Relaxed structures from a DFT study of atomic H adsorbed on Si-terminated NbSi2(10-12)

They can include metastable forms and reference structures, such as a clean host or a free molecule. Learned potentials proposed many of the starting structures, and made any amorphous part.

A slab (HNb27Si60), relaxed in rev-vdW-DF2 with the first 45 atoms held:
88
Lattice="14.3393 0 0 -4.658 10.7008 0 0 0 22.5" pbc="T T F"
Si 10.837 1.617 6
Si 6.56 2.243 6.037
Si -0.275 5.184 6
Si 9.787 5.81 6.037
Si 2.952 8.751 6
Si -1.325 9.377 6.037
Si 13.782 0.504 6.487
Si 2.67 4.071 6.487
Si 5.897 7.638 6.487
Nb 8.364 0.541 6.881
Si 4.105 1.081 6.863
Nb 11.592 4.108 6.881
Si 7.332 4.648 6.863
Nb 0.479 7.674 6.881
Si 10.559 8.215 6.863
Nb 0.284 2.986 7.313
Nb 3.511 6.553 7.313
Nb 6.738 10.12 7.313
Nb 1.702 0.082 7.744
Nb 4.929 3.648 7.744
Nb 8.156 7.215 7.744
Si 9.119 3.031 7.763
Si -1.993 6.598 7.763
Si 1.234 10.165 7.763
Si 12.238 1.901 8.138
Si 1.126 5.468 8.138
Si 4.353 9.035 8.138
Si 6.803 2.023 8.588
Si 2.526 2.649 8.626
Si 10.03 5.59 8.588
Si 5.753 6.216 8.626
Si -1.082 9.157 8.588
Si 8.981 9.783 8.626
Si 9.748 0.911 9.076
Si -1.364 4.478 9.076
Si 1.863 8.045 9.076
Nb 4.331 0.947 9.47
Si 0.071 1.487 9.451
Nb 7.558 4.514 9.47
Si 3.298 5.054 9.451
Nb 10.785 8.081 9.47
Si 6.525 8.621 9.451
Nb 10.589 3.393 9.901
Nb -0.523 6.96 9.901
Nb 2.704 10.526 9.901
Nb 12.007 0.493 10.312
Si 5.079 3.421 10.322
Nb 0.893 4.058 10.308
Si 8.308 6.999 10.318
Nb 4.119 7.625 10.31
Si -2.799 10.559 10.321
Si 8.215 2.292 10.705
Si 11.444 5.877 10.711
Si 0.333 9.438 10.713
Si 12.838 3.063 11.167
Si 5.957 6.003 11.244
Si 1.722 6.629 11.18
Si 4.95 10.197 11.186
Si 2.727 2.429 11.257
Si 9.181 9.569 11.257
Si 5.705 1.327 11.716
Si 8.941 4.908 11.69
Si -2.179 8.46 11.704
Nb 0.309 1.381 12.036
Nb 3.539 4.945 12.035
Nb 6.765 8.515 12.034
Si 10.471 1.891 12.201
Si -0.667 5.464 12.194
Si 2.571 9.024 12.214
Nb 3.355 0.201 12.41
Nb 6.571 3.787 12.416
Nb 9.804 7.341 12.403
Nb 7.963 0.855 12.862
Si 1.151 3.796 12.941
Nb 11.188 4.444 12.869
Nb 0.072 8.005 12.861
Si 12.271 0.217 12.955
Si 4.381 7.338 12.951
Si 4.201 2.638 13.211
Si 7.404 6.216 13.211
Si -3.677 9.769 13.206
Si 8.859 3.227 13.518
Si 12.822 2.601 13.556
Si 1.699 6.162 13.579
Si -2.207 6.877 13.604
Si 4.893 9.687 13.579
Si 1.029 10.418 13.602
H 9.921 4.045 14.427

A slab (HNb27Si60), relaxed in rev-vdW-DF2 with the first 45 atoms held:
88
Lattice="14.3393 0 0 -4.658 10.7008 0 0 0 22.5" pbc="T T F"
Si 10.837 1.617 6
Si 6.56 2.243 6.037
Si -0.275 5.184 6
Si 9.787 5.81 6.037
Si 2.952 8.751 6
Si -1.325 9.377 6.037
Si 13.782 0.504 6.487
Si 2.67 4.071 6.487
Si 5.897 7.638 6.487
Nb 8.364 0.541 6.881
Si 4.105 1.081 6.863
Nb 11.592 4.108 6.881
Si 7.332 4.648 6.863
Nb 0.479 7.674 6.881
Si 10.559 8.215 6.863
Nb 0.284 2.986 7.313
Nb 3.511 6.553 7.313
Nb 6.738 10.12 7.313
Nb 1.702 0.082 7.744
Nb 4.929 3.648 7.744
Nb 8.156 7.215 7.744
Si 9.119 3.031 7.763
Si -1.993 6.598 7.763
Si 1.234 10.165 7.763
Si 12.238 1.901 8.138
Si 1.126 5.468 8.138
Si 4.353 9.035 8.138
Si 6.803 2.023 8.588
Si 2.526 2.649 8.626
Si 10.03 5.59 8.588
Si 5.753 6.216 8.626
Si -1.082 9.157 8.588
Si 8.981 9.783 8.626
Si 9.748 0.911 9.076
Si -1.364 4.478 9.076
Si 1.863 8.045 9.076
Nb 4.331 0.947 9.47
Si 0.071 1.487 9.451
Nb 7.558 4.514 9.47
Si 3.298 5.054 9.451
Nb 10.785 8.081 9.47
Si 6.525 8.621 9.451
Nb 10.589 3.393 9.901
Nb -0.523 6.96 9.901
Nb 2.704 10.526 9.901
Nb 12.005 0.494 10.31
Si 5.095 3.429 10.334
Nb 0.895 4.066 10.31
Si 8.31 6.994 10.324
Nb 4.121 7.628 10.311
Si -2.802 10.557 10.325
Si 8.222 2.298 10.712
Si 11.445 5.877 10.707
Si 0.334 9.439 10.714
Si 2.718 2.431 11.235
Si 12.839 3.067 11.172
Si 1.723 6.639 11.183
Si 4.955 10.193 11.172
Si 5.955 5.991 11.259
Si 9.177 9.565 11.26
Si 5.688 1.305 11.651
Si 8.931 4.893 11.709
Si -2.182 8.462 11.712
Nb 0.306 1.381 12.038
Nb 3.535 4.956 12.036
Nb 6.76 8.513 12.042
Si 10.467 1.893 12.205
Si -0.648 5.471 12.211
Si 2.598 9.029 12.22
Nb 3.354 0.213 12.416
Nb 9.808 7.334 12.409
Nb 6.597 3.718 12.47
Si 12.262 0.243 12.948
Nb 7.923 0.942 12.892
Si 1.156 3.797 12.944
Nb 11.214 4.465 12.856
Nb 0.076 8.012 12.866
Si 4.396 7.368 12.956
Si 4.165 2.653 13.195
Si 7.415 6.199 13.22
Si -3.683 9.772 13.21
Si 12.843 2.631 13.572
Si 9.012 3.323 13.614
Si 1.691 6.164 13.579
Si -2.194 6.87 13.609
Si 4.929 9.778 13.582
Si 1.02 10.388 13.568
H 6.644 2.201 13.734

A slab (HNb27Si60), relaxed in rev-vdW-DF2 with the first 45 atoms held:
88
Lattice="14.3393 0 0 -4.658 10.7008 0 0 0 22.5" pbc="T T F"
Si 10.837 1.617 6
Si 6.56 2.243 6.037
Si -0.275 5.184 6
Si 9.787 5.81 6.037
Si 2.952 8.751 6
Si -1.325 9.377 6.037
Si 13.782 0.504 6.487
Si 2.67 4.071 6.487
Si 5.897 7.638 6.487
Nb 8.364 0.541 6.881
Si 4.105 1.081 6.863
Nb 11.592 4.108 6.881
Si 7.332 4.648 6.863
Nb 0.479 7.674 6.881
Si 10.559 8.215 6.863
Nb 0.284 2.986 7.313
Nb 3.511 6.553 7.313
Nb 6.738 10.12 7.313
Nb 1.702 0.082 7.744
Nb 4.929 3.648 7.744
Nb 8.156 7.215 7.744
Si 9.119 3.031 7.763
Si -1.993 6.598 7.763
Si 1.234 10.165 7.763
Si 12.238 1.901 8.138
Si 1.126 5.468 8.138
Si 4.353 9.035 8.138
Si 6.803 2.023 8.588
Si 2.526 2.649 8.626
Si 10.03 5.59 8.588
Si 5.753 6.216 8.626
Si -1.082 9.157 8.588
Si 8.981 9.783 8.626
Si 9.748 0.911 9.076
Si -1.364 4.478 9.076
Si 1.863 8.045 9.076
Nb 4.331 0.947 9.47
Si 0.071 1.487 9.451
Nb 7.558 4.514 9.47
Si 3.298 5.054 9.451
Nb 10.785 8.081 9.47
Si 6.525 8.621 9.451
Nb 10.589 3.393 9.901
Nb -0.523 6.96 9.901
Nb 2.704 10.526 9.901
Nb 12.004 0.494 10.311
Si 5.091 3.432 10.324
Nb 0.894 4.067 10.317
Si 8.312 6.993 10.323
Nb 4.121 7.625 10.309
Si -2.8 10.558 10.323
Si 8.22 2.302 10.718
Si 11.447 5.872 10.712
Si 0.341 9.419 10.716
Si 12.834 3.071 11.186
Si 1.728 6.646 11.168
Si 4.948 10.201 11.183
Si 2.711 2.433 11.258
Si 5.956 6.005 11.266
Si 9.177 9.565 11.261
Si 5.725 1.349 11.668
Si 8.938 4.895 11.708
Si -2.162 8.462 11.708
Nb 0.306 1.381 12.039
Nb 3.537 4.951 12.03
Nb 6.763 8.517 12.041
Si 10.453 1.902 12.216
Si -0.666 5.474 12.217
Si 2.566 9.059 12.165
Nb 3.374 0.212 12.393
Nb 6.587 3.779 12.407
Nb 9.823 7.339 12.404
Si 12.254 0.228 12.947
Nb 7.949 0.876 12.88
Nb 11.192 4.454 12.868
Si 4.349 7.385 12.942
Nb 0.099 8.04 12.925
Si 1.149 3.774 12.954
Si 4.209 2.635 13.194
Si 7.444 6.205 13.211
Si -3.665 9.77 13.205
Si 1.703 6.124 13.547
Si 12.801 2.595 13.582
Si 8.911 3.302 13.606
Si -2.19 6.875 13.623
Si 4.952 9.758 13.581
Si 1.015 10.442 13.675
H 0.89 8.96 14.458

A slab (HNb27Si60), relaxed in rev-vdW-DF2 with the first 45 atoms held:
88
Lattice="14.3393 0 0 -4.658 10.7008 0 0 0 22.5" pbc="T T F"
Si 10.837 1.617 6
Si 6.56 2.243 6.037
Si -0.275 5.184 6
Si 9.787 5.81 6.037
Si 2.952 8.751 6
Si -1.325 9.377 6.037
Si 13.782 0.504 6.487
Si 2.67 4.071 6.487
Si 5.897 7.638 6.487
Nb 8.364 0.541 6.881
Si 4.105 1.081 6.863
Nb 11.592 4.108 6.881
Si 7.332 4.648 6.863
Nb 0.479 7.674 6.881
Si 10.559 8.215 6.863
Nb 0.284 2.986 7.313
Nb 3.511 6.553 7.313
Nb 6.738 10.12 7.313
Nb 1.702 0.082 7.744
Nb 4.929 3.648 7.744
Nb 8.156 7.215 7.744
Si 9.119 3.031 7.763
Si -1.993 6.598 7.763
Si 1.234 10.165 7.763
Si 12.238 1.901 8.138
Si 1.126 5.468 8.138
Si 4.353 9.035 8.138
Si 6.803 2.023 8.588
Si 2.526 2.649 8.626
Si 10.03 5.59 8.588
Si 5.753 6.216 8.626
Si -1.082 9.157 8.588
Si 8.981 9.783 8.626
Si 9.748 0.911 9.076
Si -1.364 4.478 9.076
Si 1.863 8.045 9.076
Nb 4.331 0.947 9.47
Si 0.071 1.487 9.451
Nb 7.558 4.514 9.47
Si 3.298 5.054 9.451
Nb 10.785 8.081 9.47
Si 6.525 8.621 9.451
Nb 10.589 3.393 9.901
Nb -0.523 6.96 9.901
Nb 2.704 10.526 9.901
Nb 12.005 0.497 10.309
Si 5.088 3.424 10.322
Nb 0.894 4.07 10.308
Si 8.313 6.993 10.324
Nb 4.119 7.626 10.307
Si -2.801 10.56 10.323
Si 8.221 2.305 10.712
Si 11.452 5.867 10.711
Si 0.332 9.452 10.712
Si 12.835 3.07 11.175
Si 1.735 6.635 11.173
Si 4.951 10.2 11.175
Si 2.717 2.435 11.262
Si 5.947 6.001 11.264
Si 9.17 9.566 11.261
Si 5.707 1.323 11.712
Si 8.936 4.893 11.707
Si -2.17 8.464 11.707
Nb 0.305 1.387 12.039
Nb 3.537 4.949 12.023
Nb 6.756 8.514 12.045
Si 10.464 1.905 12.22
Si -0.648 5.449 12.244
Si 2.57 9.041 12.22
Nb 3.354 0.208 12.409
Nb 6.583 3.771 12.408
Nb 9.815 7.338 12.409
Nb 0.106 8.021 12.827
Si 12.259 0.246 12.942
Nb 7.965 0.89 12.864
Si 1.183 3.845 12.924
Nb 11.194 4.459 12.869
Si 4.318 7.376 12.948
Si 4.206 2.636 13.205
Si 7.433 6.207 13.203
Si -3.681 9.778 13.199
Si 12.853 2.644 13.575
Si 8.918 3.3 13.607
Si -2.185 6.87 13.593
Si 4.949 9.768 13.574
Si 1.033 10.423 13.604
Si 1.831 6.215 13.724
H 2.092 5.945 15.189
